Relaxed structures: P-6m2 MoP(10-10) on Pa-3 MgSe2(100)

4 cells of MoP(10-10) on 1 of MgSe2(100), with [1-210] along [010]; the film is strained by +1.3% and −0.3% in the plane and −0.4% along its normal. The learned potential PET-MAD placed the film on the substrate, for up to three pairs of terminations. DFT then relaxed up to 6 Å on each side of the interface, with the rest of the substrate held and the rest of the film rigid, and the same atoms of each slab alone.

The strained slab of P-6m2 MoP(10-10) alone (20 Mo and 20 P atoms), relaxed in r2SCAN+rVV10:
40
Lattice="6.4411 0 0 0 6.4411 0 0 0 25.6" pbc="T T F"
P 3.215 0.341 6.81
P 6.436 0.341 6.81
P 3.215 3.562 6.81
P 6.436 3.562 6.81
Mo 1.605 1.951 7.854
Mo 4.825 1.951 7.854
Mo 1.605 5.172 7.854
Mo 4.825 5.172 7.854
P 1.605 0.341 9.655
P 4.825 0.341 9.655
P 1.605 3.562 9.655
P 4.825 3.562 9.655
Mo 3.215 1.952 10.581
Mo 6.436 1.952 10.581
Mo 3.215 5.172 10.581
Mo 6.436 5.172 10.581
P 3.216 0.341 12.435
P 6.436 0.341 12.435
P 3.216 3.562 12.435
P 6.436 3.562 12.435
Mo 1.605 1.953 13.363
Mo 4.825 1.953 13.363
Mo 1.605 5.173 13.363
Mo 4.825 5.173 13.363
P 1.604 0.344 15.222
P 4.824 0.344 15.222
P 1.604 3.564 15.222
P 4.824 3.564 15.222
Mo 3.213 1.956 16.139
Mo 6.434 1.956 16.139
Mo 3.213 5.176 16.139
Mo 6.434 5.176 16.139
P 3.214 0.346 18.042
P 6.434 0.346 18.042
P 3.214 3.567 18.042
P 6.434 3.567 18.042
Mo 1.602 1.958 18.729
Mo 4.823 1.958 18.729
Mo 1.602 5.178 18.729
Mo 4.823 5.178 18.729
